Relaxed structures from a DFT study of these cases:
- tetrakis(dimethylamido)hafnium adsorbed on a full inhibitor layer of hexanethiol (bound by HexSH + OH* → C6H13S* + H2O; 4.2 per nm²) on amorphous HfO2 with 6.7 OH per nm²
- the reaction Hf(NMe2)4 → HfC8H24N4(H)* (in which the surface's O-H bond parts, with what it took from the surface in brackets; Hf(NMe2)4 = tetrakis(dimethylamido)hafnium) at a full inhibitor layer of hexanethiol (bound by HexSH + OH* → C6H13S* + H2O; 4.2 per nm²) on amorphous HfO2 with 6.7 OH per nm²
- the reaction [C6H13S]* + Hf(NMe2)4 → NMe2* + [C6H13S]Hf(NMe2)3 (Hf(NMe2)4 = tetrakis(dimethylamido)hafnium) at a full inhibitor layer of hexanethiol (bound by HexSH + OH* → C6H13S* + H2O; 4.2 per nm²) on amorphous HfO2 with 6.7 OH per nm²
- the reaction O-H* + Hf(NMe2)4 → O-Hf(NMe2)3* + HNMe2 (Hf(NMe2)4 = tetrakis(dimethylamido)hafnium) at a full inhibitor layer of hexanethiol (bound by HexSH + OH* → C6H13S* + H2O; 4.2 per nm²) on amorphous HfO2 with 6.7 OH per nm²
- tetrakis(dimethylamido)hafnium adsorbed on a full inhibitor layer of hexanethiol (bound by HexSH + OH* → C6H13S* + H2O; 4.2 per nm²), less one molecule per cell, on amorphous HfO2 with 6.7 OH per nm²
- the reaction Hf(NMe2)4 → HfC8H24N4(H)* (in which the surface's O-H bond parts, with what it took from the surface in brackets; Hf(NMe2)4 = tetrakis(dimethylamido)hafnium) at a full inhibitor layer of hexanethiol (bound by HexSH + OH* → C6H13S* + H2O; 4.2 per nm²), less one molecule per cell, on amorphous HfO2 with 6.7 OH per nm²
- the reaction [C6H13S]* + Hf(NMe2)4 → NMe2* + [C6H13S]Hf(NMe2)3 (Hf(NMe2)4 = tetrakis(dimethylamido)hafnium) at a full inhibitor layer of hexanethiol (bound by HexSH + OH* → C6H13S* + H2O; 4.2 per nm²), less one molecule per cell, on amorphous HfO2 with 6.7 OH per nm²
- the reaction O-H* + Hf(NMe2)4 → O-Hf(NMe2)3* + HNMe2 (Hf(NMe2)4 = tetrakis(dimethylamido)hafnium) at a full inhibitor layer of hexanethiol (bound by HexSH + OH* → C6H13S* + H2O; 4.2 per nm²), less one molecule per cell, on amorphous HfO2 with 6.7 OH per nm²

They can include metastable forms and reference structures, such as a clean host or a free molecule. Learned potentials proposed many of the starting structures, and made any amorphous part.

A slab (C26H67Hf28NO58S4), relaxed in r2SCAN+rVV10 with the first 49 atoms held:
184
Lattice="11.0452 0 0 -0.3012 10.8186 0 0 0 37.5" pbc="T T F"
H 3.936 6.808 6
O 4.147 7.473 6.655
H 0.503 1.544 7.021
H 2.618 3.776 7.005
O 1.034 0.885 7.479
O 1.971 3.436 7.627
H 6.892 8.544 7.691
O 1.544 9.102 7.87
O 9.528 8.735 8.066
Hf 3.057 7.979 8.209
H 4.377 10.627 8.22
O 2.018 6.307 8.3
O 4.565 9.685 8.312
O 6.901 8.257 8.61
Hf -0.088 9.996 8.559
O 10.165 4.413 8.75
Hf 2.333 1.742 8.914
O 4.261 1.958 8.916
Hf 1.026 4.792 8.981
H 6.879 6.044 8.958
O 9.872 0.572 9.287
O 6.962 5.309 9.578
O 7.571 2.533 9.751
Hf 8.725 8.243 9.782
O 1.72 0.124 9.932
Hf 5.617 9.168 10.042
O 1.548 3.061 10.13
Hf 8.717 4.309 10.109
O 3.958 7.954 10.117
Hf 5.618 2.347 10.356
O 9.403 6.454 10.39
O 10.53 9.066 10.431
O 5.564 0.263 10.567
Hf 8.797 1.012 10.78
O 7.66 9.826 10.836
O 0.983 5.385 10.872
O 5.046 4.194 10.951
O 6.887 7.56 10.973
O 9.74 2.813 11.216
Hf 6.206 5.764 11.69
O 1.466 8.172 11.661
Hf 0.733 10.249 11.7
Hf -0.152 6.857 11.828
Hf 0.517 3.438 11.92
O 7.726 4.499 11.956
O 4.279 2.079 12.061
O 6.846 1.814 12.203
Hf 3.387 7.977 12.179
O 5.192 9.052 12.168
O 9.96 0.163 12.252
O 1.008 1.482 12.349
O 4.163 6.146 12.35
O 10.272 5.04 12.568
O 2.812 10.188 12.584
Hf 5.132 0.314 12.683
Hf 4.021 3.974 12.773
O 9.393 8.095 12.811
Hf 7.364 8.702 12.761
O 2.045 4.123 13.174
O 6.778 6.879 13.44
Hf 7.356 3.188 13.61
O 5.764 4.399 13.59
O 6.631 10.432 13.588
O 0.427 9.878 13.712
O 0.433 6.837 13.907
Hf 10.73 1.038 13.957
O 10.951 3.104 14.138
O 8.798 1.757 14.282
O 2.988 8.112 14.281
Hf 10.288 5.112 14.53
O 4.383 0.263 14.635
O 3.799 2.925 14.608
O 8.292 4.749 14.726
Hf 2.249 10.054 14.732
Hf 10.151 8.603 14.751
O 7.929 8.693 14.933
O 1.513 1.148 15.039
O 6.414 1.97 15.077
Hf 1.849 3.183 15.062
Hf 7.891 0.237 15.189
Hf 7.552 6.628 15.306
H 5.021 7.337 15.429
O 9.577 10.53 15.362
Hf 1.856 6.811 15.471
O 9.572 6.805 15.585
O 0.892 4.915 15.669
O 3.507 5.711 15.693
O 0.92 8.608 15.874
Hf 4.615 1.79 16.027
O 5.655 7.096 16.127
O 2.714 2.725 16.912
H 9.7 4.806 17.035
H 8.536 3.461 17.154
S 3.141 10.491 17.184
O 5.184 3.57 17.257
Hf 4.702 5.609 17.314
S 6.924 0.806 17.443
H 6.12 3.49 17.496
H 1.428 0.885 17.6
H 2.709 3.408 17.596
C 8.9 4.371 17.64
S 7.555 5.63 17.718
S 2.221 5.891 18.014
H 0.986 9.996 18.028
C 1.922 0.061 18.114
H 0.043 7.439 18.543
H 4.326 8.461 18.64
H 6.828 9.499 18.581
H 10.393 3.506 18.891
C 7.021 10.537 18.856
C 9.478 4.098 19.02
H 8.097 10.65 19.02
N 5 6.531 19.123
H 9.794 5.059 19.436
H 1.164 8.475 19.405
C 0.584 7.551 19.49
C 4.682 7.882 19.495
C 2.197 0.42 19.563
H 2.818 1.324 19.601
H 7.495 3.522 19.647
C 1.553 6.383 19.639
H 0.288 1.387 19.808
H 5.57 8.383 19.9
H 8.719 2.326 20.015
C 8.527 3.406 19.999
H 5.667 4.728 19.985
H 1.029 5.501 20.019
H 2.478 10.442 20.043
H 5.209 10.621 20.007
C 6.555 0.113 20.108
H 6.545 1.204 20.205
C 5.506 5.779 20.246
C 0.901 0.641 20.332
H 2.377 6.601 20.317
H 3.911 7.943 20.283
H 0.015 10.531 20.324
H 9.902 8.466 20.364
H 6.471 6.176 20.601
C 10.608 7.665 20.617
H 10.008 6.748 20.651
H 4.801 5.8 21.093
H 7.051 9.251 21.214
C 8.621 3.976 21.409
H 8.381 5.046 21.366
C 6.885 10.327 21.357
H 7.882 10.767 21.493
C 1.109 1.092 21.772
H 1.561 2.092 21.78
H 9.659 3.918 21.767
H 10.104 1.671 21.992
H 6.674 3.306 22.01
C 0.13 7.932 22.003
H 0.716 8.861 21.99
H 1.829 0.429 22.27
H 0.827 7.134 22.29
C 7.696 3.297 22.408
H 7.973 2.24 22.5
H 5.101 10.017 22.517
H 10.469 0.086 22.635
C 10.852 1.111 22.562
C 6.055 10.55 22.613
H 6.104 0.795 22.697
H 9.338 8.781 22.709
C 10.07 8.039 23.048
H 9.53 7.086 23.092
H 7.372 4.994 23.716
C 7.72 3.959 23.778
H 7.005 9.036 23.809
H 0.261 2.755 23.9
C 6.765 10.102 23.885
C 10.991 1.71 23.954
H 7.727 10.625 23.959
H 8.734 3.976 24.187
C 10.575 8.413 24.433
H 0.062 9.367 24.408
H 0.693 1.171 24.542
H 10.047 1.675 24.503
H 7.082 3.435 24.492
H 0.219 7.658 24.818
H 9.754 8.51 25.147
H 4.984 9.837 25.091
C 5.941 10.361 25.138
H 6.027 0.609 25.248
H 6.46 10.032 26.04

A molecule (C12H31HfN3S), relaxed in r2SCAN+rVV10:
48
C12H31HfN3S
C -0.352 -3.714 2.404
C -0.695 -3.038 1.085
C 0.513 -2.876 0.171
C 0.177 -2.168 -1.132
C 1.395 -1.819 -1.972
C 1.079 -0.978 -3.198
S 0.582 0.769 -2.892
H 0.056 -4.714 2.238
H -1.228 -3.815 3.047
H 0.399 -3.14 2.952
H -1.124 -2.047 1.274
H -1.47 -3.61 0.563
H 1.285 -2.3 0.694
H 0.952 -3.858 -0.042
H -0.388 -1.258 -0.884
H -0.519 -2.774 -1.725
H 1.872 -2.748 -2.308
H 2.13 -1.296 -1.353
H 1.955 -0.913 -3.845
H 0.277 -1.439 -3.78
Hf -0.038 1.233 -0.566
C -1.285 4.036 -0.848
N -0.083 3.252 -0.647
C 1.084 4.095 -0.494
H -1.216 4.644 -1.761
H -2.157 3.386 -0.946
H -1.464 4.724 -0.008
H 1.983 3.494 -0.338
H 0.983 4.775 0.364
H 1.249 4.713 -1.388
C -2.315 1.183 1.277
N -1.895 0.661 -0.009
C -2.923 -0.123 -0.654
H -1.531 1.814 1.717
H -2.534 0.381 1.998
H -3.217 1.806 1.187
H -3.841 0.464 -0.799
H -2.584 -0.463 -1.633
H -3.191 -1.009 -0.059
C 2.77 0.877 0.514
N 1.362 0.67 0.797
C 1.158 0.186 2.145
H 3.219 1.624 1.187
H 3.343 -0.055 0.631
H 2.914 1.219 -0.515
H 0.101 -0.015 2.331
H 1.709 -0.748 2.326
H 1.503 0.913 2.896

A slab (C32H86Hf29N4O59S4), relaxed in r2SCAN+rVV10 with the first 49 atoms held:
214
Lattice="11.0452 0 0 -0.3012 10.8186 0 0 0 35" pbc="T T F"
H 3.936 6.808 6
O 4.147 7.473 6.655
H 0.503 1.544 7.021
H 2.618 3.776 7.005
O 1.034 0.885 7.479
O 1.971 3.436 7.627
H 6.892 8.544 7.691
O 1.544 9.102 7.87
O 9.528 8.735 8.066
Hf 3.057 7.979 8.209
H 4.377 10.627 8.22
O 2.018 6.307 8.3
O 4.565 9.685 8.312
O 6.901 8.257 8.61
Hf -0.088 9.996 8.559
O 10.165 4.413 8.75
Hf 2.333 1.742 8.914
O 4.261 1.958 8.916
Hf 1.026 4.792 8.981
H 6.879 6.044 8.958
O 9.872 0.572 9.287
O 6.962 5.309 9.578
O 7.571 2.533 9.751
Hf 8.725 8.243 9.782
O 1.72 0.124 9.932
Hf 5.617 9.168 10.042
O 1.548 3.061 10.13
Hf 8.717 4.309 10.109
O 3.958 7.954 10.117
Hf 5.618 2.347 10.356
O 9.403 6.454 10.389
O 10.53 9.066 10.431
O 5.564 0.263 10.567
Hf 8.797 1.012 10.78
O 7.66 9.826 10.836
O 0.983 5.385 10.872
O 5.046 4.194 10.951
O 6.887 7.56 10.973
O 9.74 2.813 11.216
Hf 6.206 5.764 11.69
O 1.466 8.172 11.661
Hf 0.733 10.249 11.7
Hf -0.152 6.857 11.828
Hf 0.517 3.438 11.92
O 7.726 4.499 11.956
O 4.279 2.079 12.061
O 6.846 1.814 12.203
Hf 3.387 7.977 12.179
O 5.192 9.052 12.168
O 9.964 0.189 12.262
O 1.002 1.498 12.355
O 4.177 6.15 12.357
O 10.279 5.032 12.604
O 2.8 10.185 12.587
Hf 5.134 0.316 12.679
Hf 7.377 8.714 12.74
Hf 4.022 3.962 12.801
O 9.394 8.117 12.8
O 2.039 4.137 13.184
O 6.817 6.869 13.405
O 6.663 10.448 13.546
Hf 7.378 3.183 13.598
O 5.773 4.39 13.614
O 0.422 9.893 13.71
O 0.398 6.846 13.904
Hf 10.771 1.07 13.99
O 8.834 1.795 14.292
O -0.032 3.14 14.252
O 3.041 8.068 14.266
O 3.786 2.77 14.53
O 4.424 0.154 14.636
Hf 10.281 5.125 14.585
Hf 10.132 8.611 14.745
Hf 2.226 10.084 14.734
O 8.28 4.742 14.807
O 7.894 8.701 14.923
O 1.569 1.163 15.046
O 6.46 1.93 15.05
Hf 1.926 3.312 15.139
Hf 7.872 0.256 15.165
H 4.9 7.534 15.224
Hf 7.507 6.655 15.274
O 3.306 5.218 15.432
Hf 1.887 6.824 15.407
O 9.571 10.535 15.352
O 9.521 6.828 15.599
O 0.823 5.021 15.842
O 0.911 8.593 15.828
O 5.488 7.088 15.861
Hf 4.619 1.707 15.993
O 5.319 3.59 16.832
H 6.282 3.567 16.783
O 2.852 2.687 16.934
Hf 4.526 5.533 16.932
H 8.059 3.8 17.029
O 3.003 7.066 17.164
S 3.08 10.443 17.2
H 1.106 0.36 17.372
S 6.745 0.491 17.442
H 3.059 7.928 17.605
H 5.582 9.075 17.638
H 2.948 3.266 17.722
S 7.095 5.895 17.748
H 10.034 5.033 17.867
C 7.999 4.309 17.996
C 1.86 0.075 18.108
C 6.2 9.698 18.286
H 0.935 8.858 18.385
H 7.18 9.222 18.384
H 9.821 3.46 18.622
C 9.398 4.472 18.561
H 2.091 0.961 18.702
H 7.392 3.706 18.677
H 10.019 10.253 18.868
C 1.064 9.763 18.987
S 3.546 4.934 19.167
H 5.108 3.083 19.415
H 4.661 10.517 19.528
H 4.426 8.041 19.552
C 5.543 9.878 19.643
C -0.26 10.131 19.645
H 9.393 6.201 19.847
H 1.814 9.536 19.756
C 9.427 5.112 19.944
H 0.134 0.288 20.136
C 4.796 3.915 20.055
H 10.175 8.136 20.139
H 5.667 4.554 20.223
H 0.52 4.926 20.224
C 5.12 8.542 20.24
H 5.988 7.874 20.321
H 6.228 10.403 20.314
H 8.516 4.833 20.488
H 3.497 1.555 20.576
H 8.294 9.77 20.646
C 10.328 9.092 20.654
H 2.275 2.8 20.807
C 10.64 4.691 20.764
H 10.623 3.597 20.872
H 7.245 2.517 21.07
C 3.166 2.348 21.262
C 4.266 3.394 21.383
H 3.177 6.95 21.426
H 0.082 8.914 21.387
C 9.054 9.489 21.384
H 3.631 9.403 21.541
C 4.451 8.674 21.603
H 8.688 1.705 21.683
H 8.322 7.481 21.689
H 1.54 10.815 21.788
H 5.11 2.965 21.938
C 7.9 2.424 21.956
H 3.902 4.237 21.983
H 9.248 10.391 21.977
H 5.77 0.787 22.1
H 8.376 3.391 22.129
C 10.674 5.325 22.149
H -0.179 6.399 22.053
H 4.736 6.619 22.134
C 3.917 7.348 22.128
H 0.744 1.307 22.171
C 8.522 8.38 22.277
H 5.167 9.087 22.324
C 1.627 0.768 22.536
C 2.804 1.73 22.607
H 1.665 4.749 22.613
H 9.683 5.234 22.611
H 6.92 10.764 22.664
H 7.595 8.661 22.782
C 6.506 0.74 22.919
H 7.271 5.932 22.86
H 3.678 1.205 23.011
H 9.25 8.111 23.047
N 7.169 2.006 23.128
C 0.668 4.688 23.059
H 0.442 3.63 23.221
H 2.578 2.529 23.324
H 5.941 4.872 23.332
C 3.311 7.461 23.52
H 2.433 8.112 23.511
C 6.705 5.56 23.726
H 5.967 0.419 23.817
H 0.164 10.247 23.801
C 1.314 0.113 23.874
H 2.998 6.488 23.904
H 0.707 5.175 24.036
H 6.166 6.415 24.164
H 4.027 7.886 24.23
H 1.872 10.362 24.239
H 1.073 0.864 24.63
H 9.202 6.205 24.574
N 7.549 4.89 24.696
H 9.581 1.436 24.761
Hf 6.961 2.972 24.919
H 3.183 3.783 25.216
C 8.517 5.765 25.312
H 3.655 1.299 25.513
H 4.519 4.914 25.489
N 5.056 2.891 25.654
C 9.42 1.354 25.839
C 4.094 3.96 25.809
H 8.028 6.6 25.836
H 5.281 0.833 26.046
H 9.115 5.21 26.037
H 9.391 0.282 26.091
C 4.523 1.622 26.108
N 8.201 2.032 26.227
H 10.3 1.781 26.345
H 3.777 4.07 26.857
H 4.199 1.674 27.159
C 7.95 1.92 27.648
H 7.015 2.42 27.915
H 7.87 0.869 27.965
H 8.756 2.376 28.241

A slab (C32H86Hf29N4O59S4), relaxed in r2SCAN+rVV10 with the first 49 atoms held:
214
Lattice="11.0452 0 0 -0.3012 10.8186 0 0 0 35" pbc="T T F"
H 3.936 6.808 6
O 4.147 7.473 6.655
H 0.503 1.544 7.021
H 2.618 3.776 7.005
O 1.034 0.885 7.479
O 1.971 3.436 7.627
H 6.892 8.544 7.691
O 1.544 9.102 7.87
O 9.528 8.735 8.066
Hf 3.057 7.979 8.209
H 4.377 10.627 8.22
O 2.018 6.307 8.3
O 4.565 9.685 8.312
O 6.901 8.257 8.61
Hf -0.088 9.996 8.559
O 10.165 4.413 8.75
Hf 2.333 1.742 8.914
O 4.261 1.958 8.916
Hf 1.026 4.792 8.981
H 6.879 6.044 8.958
O 9.872 0.572 9.287
O 6.962 5.309 9.578
O 7.571 2.533 9.751
Hf 8.725 8.243 9.782
O 1.72 0.124 9.932
Hf 5.617 9.168 10.042
O 1.548 3.061 10.13
Hf 8.717 4.309 10.109
O 3.958 7.954 10.117
Hf 5.618 2.347 10.356
O 9.403 6.454 10.389
O 10.53 9.066 10.431
O 5.564 0.263 10.567
Hf 8.797 1.012 10.78
O 7.66 9.826 10.836
O 0.983 5.385 10.872
O 5.046 4.194 10.951
O 6.887 7.56 10.973
O 9.74 2.813 11.216
Hf 6.206 5.764 11.69
O 1.466 8.172 11.661
Hf 0.733 10.249 11.7
Hf -0.152 6.857 11.828
Hf 0.517 3.438 11.92
O 7.726 4.499 11.956
O 4.279 2.079 12.061
O 6.846 1.814 12.203
Hf 3.387 7.977 12.179
O 5.192 9.052 12.168
O 9.963 0.188 12.263
O 1.002 1.498 12.356
O 4.176 6.15 12.355
O 10.279 5.031 12.603
O 2.801 10.184 12.588
Hf 5.133 0.317 12.681
Hf 7.376 8.715 12.738
Hf 4.022 3.963 12.801
O 9.394 8.115 12.8
O 2.038 4.135 13.185
O 6.812 6.873 13.404
O 6.662 10.449 13.544
Hf 7.377 3.183 13.598
O 5.773 4.391 13.613
O 0.422 9.894 13.711
O 0.401 6.845 13.904
Hf 10.772 1.071 13.992
O 8.834 1.794 14.293
O -0.032 3.14 14.254
O 3.043 8.067 14.269
O 3.785 2.768 14.529
O 4.422 0.15 14.64
Hf 10.282 5.126 14.583
Hf 10.133 8.612 14.744
Hf 2.226 10.079 14.738
O 8.28 4.746 14.801
O 7.894 8.705 14.921
O 1.571 1.163 15.049
O 6.454 1.922 15.04
Hf 1.927 3.313 15.139
Hf 7.872 0.256 15.163
H 4.897 7.542 15.229
Hf 7.506 6.66 15.272
O 3.31 5.216 15.427
Hf 1.89 6.82 15.41
O 9.572 10.536 15.355
O 9.52 6.831 15.595
O 0.827 5.021 15.838
O 0.911 8.589 15.827
O 5.487 7.096 15.864
Hf 4.615 1.703 15.992
O 5.334 3.593 16.807
H 6.297 3.563 16.785
O 2.856 2.689 16.939
Hf 4.537 5.529 16.924
H 8.098 3.836 16.999
O 2.999 7.043 17.181
S 3.065 10.427 17.213
H 1.077 0.317 17.353
S 6.736 0.52 17.435
H 3.058 7.9 17.629
H 2.956 3.268 17.726
H 9.978 5.387 17.73
S 7.102 5.906 17.74
H 5.633 9.093 17.735
C 8.09 4.365 17.957
C 1.819 0.03 18.101
H 10.092 3.715 18.262
H 0.872 8.813 18.339
C 6.244 9.76 18.346
C 9.52 4.645 18.392
H 7.24 9.318 18.441
H 2.031 0.911 18.709
H 7.576 3.747 18.697
H 9.971 10.227 18.874
C 1.013 9.703 18.96
H 5.119 2.976 19.237
S 3.64 4.907 19.188
C 10.744 10.075 19.639
H 4.637 10.439 19.592
H 1.765 9.452 19.719
C 5.613 9.957 19.713
C 9.622 5.089 19.84
H 0.446 6.172 19.784
H 4.82 7.953 19.819
C 4.894 3.785 19.938
H 0.63 4.455 20.029
H 9.032 6.002 19.988
H 0.116 0.221 20.147
H 5.805 4.373 20.069
H 10.015 8.105 20.118
C 0.008 5.313 20.309
H 6.231 10.635 20.314
H 3.482 1.487 20.435
C 5.454 8.618 20.421
H 9.153 4.323 20.465
H 6.431 8.121 20.476
C 10.273 9.032 20.645
H 2.374 2.797 20.818
H 8.27 9.797 20.796
C 3.259 2.26 21.183
H 7.504 2.447 21.298
C 4.442 3.214 21.273
H 0.055 8.776 21.32
C 9.083 9.503 21.471
H 5.295 2.676 21.709
H 1.658 10.711 21.662
H 9.194 2.614 21.796
C 0.093 5.529 21.816
H 1.84 6.811 21.836
C 4.87 8.724 21.823
H 3.846 9.119 21.771
H 4.3 6.659 21.943
H 8.285 7.541 21.938
H 4.215 4.031 21.968
H 2.207 5.105 22.03
H 9.369 10.413 22.012
H 6.746 4.659 22.067
H 10.441 6.323 22.104
H 0.868 1.16 22.191
C 8.184 2.371 22.163
H 10.79 4.622 22.325
C 1.49 5.883 22.299
H 5.446 9.454 22.409
C 1.782 0.618 22.465
H 8.192 1.327 22.486
C 2.95 1.592 22.517
H 8.404 5.112 22.498
C 4.869 7.38 22.541
C 8.583 8.456 22.456
H 5.897 7.004 22.572
H 3.844 1.056 22.862
C 7.506 4.595 22.86
H 7.719 8.812 23.022
H 9.362 8.187 23.175
H 2.746 2.362 23.272
N 7.766 3.223 23.252
H 1.518 6.014 23.384
H 7.122 5.169 23.715
H 0.428 10.005 23.725
C 1.272 10.697 23.779
H 3.272 7.792 23.949
C 4.309 7.449 23.953
H 2.162 10.121 24.046
H 4.98 2.558 24.374
H 4.333 6.472 24.442
H 8.98 10.422 24.522
H 1.378 0.578 24.597
H 9.757 5.2 24.595
H 4.886 8.144 24.571
H 4.181 4.054 24.867
H 9.94 1.145 25.085
H 6.595 9.881 25.074
C 4.722 3.171 25.244
C 9.239 0.341 25.338
Hf 7.692 2.871 25.251
N 7.899 0.867 25.52
H 0.081 4.601 25.545
C 10.073 4.921 25.603
H 4.012 2.591 25.854
C 6.648 10.652 25.858
H 5.949 0.256 25.98
N 5.911 3.532 25.985
N 9.225 3.879 26.134
H 10.045 5.827 26.228
H 9.317 10.667 26.246
H 5.148 5.337 26.786
H 6.914 10.138 26.795
C 5.618 4.394 27.107
H 10.664 3.119 27.496
C 9.623 3.475 27.468
H 6.535 4.647 27.645
H 8.989 2.659 27.832
H 4.929 3.915 27.818
H 9.542 4.303 28.188

A slab (C32H86Hf29N4O59S4), relaxed in r2SCAN+rVV10 with the first 49 atoms held:
214
Lattice="11.0452 0 0 -0.3012 10.8186 0 0 0 35" pbc="T T F"
H 3.936 6.808 6
O 4.147 7.473 6.655
H 0.503 1.544 7.021
H 2.618 3.776 7.005
O 1.034 0.885 7.479
O 1.971 3.436 7.627
H 6.892 8.544 7.691
O 1.544 9.102 7.87
O 9.528 8.735 8.066
Hf 3.057 7.979 8.209
H 4.377 10.627 8.22
O 2.018 6.307 8.3
O 4.565 9.685 8.312
O 6.901 8.257 8.61
Hf -0.088 9.996 8.559
O 10.165 4.413 8.75
Hf 2.333 1.742 8.914
O 4.261 1.958 8.916
Hf 1.026 4.792 8.981
H 6.879 6.044 8.958
O 9.872 0.572 9.287
O 6.962 5.309 9.578
O 7.571 2.533 9.751
Hf 8.725 8.243 9.782
O 1.72 0.124 9.932
Hf 5.617 9.168 10.042
O 1.548 3.061 10.13
Hf 8.717 4.309 10.109
O 3.958 7.954 10.117
Hf 5.618 2.347 10.356
O 9.403 6.454 10.389
O 10.53 9.066 10.431
O 5.564 0.263 10.567
Hf 8.797 1.012 10.78
O 7.66 9.826 10.836
O 0.983 5.385 10.872
O 5.046 4.194 10.951
O 6.887 7.56 10.973
O 9.74 2.813 11.216
Hf 6.206 5.764 11.69
O 1.466 8.172 11.661
Hf 0.733 10.249 11.7
Hf -0.152 6.857 11.828
Hf 0.517 3.438 11.92
O 7.726 4.499 11.956
O 4.279 2.079 12.061
O 6.846 1.814 12.203
Hf 3.387 7.977 12.179
O 5.192 9.052 12.168
O 9.963 0.189 12.262
O 1.002 1.499 12.355
O 4.179 6.15 12.358
O 10.278 5.032 12.605
O 2.8 10.186 12.585
Hf 5.137 0.317 12.678
Hf 7.378 8.713 12.739
Hf 4.023 3.962 12.8
O 9.393 8.118 12.8
O 2.039 4.137 13.183
O 6.818 6.869 13.406
O 6.666 10.448 13.547
Hf 7.379 3.182 13.602
O 5.774 4.387 13.614
O 0.42 9.895 13.709
O 0.396 6.846 13.903
Hf 10.769 1.071 13.99
O 8.832 1.79 14.296
O -0.034 3.14 14.251
O 3.042 8.069 14.264
O 3.79 2.775 14.532
O 4.425 0.162 14.632
Hf 10.277 5.126 14.585
Hf 10.132 8.612 14.745
Hf 2.228 10.086 14.727
O 8.276 4.743 14.817
O 7.893 8.703 14.925
O 1.571 1.167 15.04
O 6.464 1.924 15.056
Hf 1.927 3.315 15.136
Hf 7.871 0.248 15.172
H 4.891 7.531 15.209
Hf 7.503 6.66 15.279
O 3.308 5.221 15.428
Hf 1.886 6.822 15.404
O 9.572 10.534 15.356
O 9.519 6.83 15.6
O 0.822 5.021 15.839
O 0.911 8.593 15.822
O 5.479 7.093 15.852
Hf 4.625 1.713 15.993
O 5.332 3.601 16.843
H 6.295 3.571 16.846
O 2.857 2.698 16.933
Hf 4.525 5.539 16.93
H 8.111 3.886 17.113
O 2.998 7.07 17.163
S 3.076 10.448 17.186
H 1.151 0.481 17.319
S 6.734 0.486 17.454
H 3.055 7.94 17.588
H 2.938 3.293 17.71
H 5.524 9.098 17.725
S 7.073 5.959 17.77
H 9.949 5.433 17.913
C 1.858 0.122 18.069
C 8.05 4.426 18.063
H 0.829 8.926 18.277
C 6.11 9.748 18.378
H 10.027 3.772 18.477
C 9.457 4.706 18.569
H 7.071 9.263 18.567
H 9.969 10.461 18.568
H 2.117 0.971 18.702
H 7.495 3.814 18.779
C 0.949 9.824 18.891
S 3.532 4.957 19.158
H 4.911 2.955 19.376
C 10.642 10.282 19.417
H 3.957 8.405 19.516
H 4.579 10.769 19.476
H 1.611 9.567 19.728
C 5.358 10.025 19.672
H 9.68 8.404 19.85
H 0.021 0.434 19.912
H 0.404 6.115 19.856
C 4.678 3.807 20.024
C 9.523 5.173 20.016
H 8.968 6.112 20.135
H 5.61 4.351 20.202
C 4.695 8.774 20.239
H 0.471 4.424 20.277
H 8.152 10.414 20.315
H 5.426 7.965 20.358
C 9.988 9.313 20.385
H 6.034 10.469 20.41
C -0.081 5.352 20.476
H 2.123 2.84 20.59
H 9.017 4.43 20.643
H 3.235 1.478 20.667
H 10.716 8.99 21.141
C 8.788 9.945 21.073
C 2.906 2.378 21.204
C 4.079 3.338 21.342
H 2.309 7.75 21.271
H 7.593 8.156 21.265
H 3.411 9.974 21.479
H 6.992 1.903 21.585
C 3.998 9.048 21.565
H 9.144 10.764 21.707
H 0.346 1.57 21.851
H 4.867 2.857 21.935
H 3.753 4.214 21.918
C 0.092 5.714 21.948
C 7.985 8.957 21.897
H 1.373 0.157 21.958
C 3.079 7.927 22.032
H 1.164 5.822 22.142
H 10.691 6.698 22.141
H 3.646 6.99 22.096
H 7.337 5.941 22.169
H 7.846 3.307 22.257
H 4.751 9.245 22.338
H 7.138 9.431 22.397
C 1.106 1.086 22.477
C 7.51 2.292 22.48
H 5.799 5.152 22.543
H 8.407 1.669 22.624
C 2.33 1.987 22.559
H 10.901 3.682 22.668
H 8.607 8.491 22.666
H 9.462 4.677 22.894
C 10.553 4.689 22.914
C 6.524 5.894 22.91
H 6.015 6.871 22.903
H 5.475 0.64 23.017
H 2.066 2.901 23.106
H 3.107 1.495 23.159
H 1.82 9.153 23.297
C 2.427 8.247 23.371
N 6.656 2.283 23.644
H 1.779 7.44 23.717
H 10.707 0.089 23.771
C 0.513 0.77 23.844
C 6.078 0.979 23.875
H 10.851 4.901 23.945
H 6.85 0.214 24.055
H 8.814 6.628 24.144
H 3.184 8.421 24.142
H 2.542 4.883 24.215
N 7.006 5.536 24.229
H 0.169 1.684 24.337
H 3.979 5.915 24.303
H 1.257 0.305 24.496
H 5.42 0.988 24.752
C 7.923 6.506 24.778
Hf 6.201 3.817 24.918
C 3.384 5.187 24.859
H 7.454 7.497 24.872
N 4.196 4.061 25.261
H 2.614 2.654 25.439
H 2.95 5.708 25.727
H 8.255 6.188 25.768
H 8.519 2.064 25.906
C 3.436 3.094 26.024
H 4.077 2.274 26.365
N 7.05 3.336 26.696
C 8.177 2.444 26.872
H 2.989 3.55 26.922
H 9.026 2.953 27.355
H 7.918 1.579 27.503
H 5.689 4.49 27.804
C 6.552 3.837 27.961
H 7.318 4.416 28.5
H 6.236 3.019 28.627
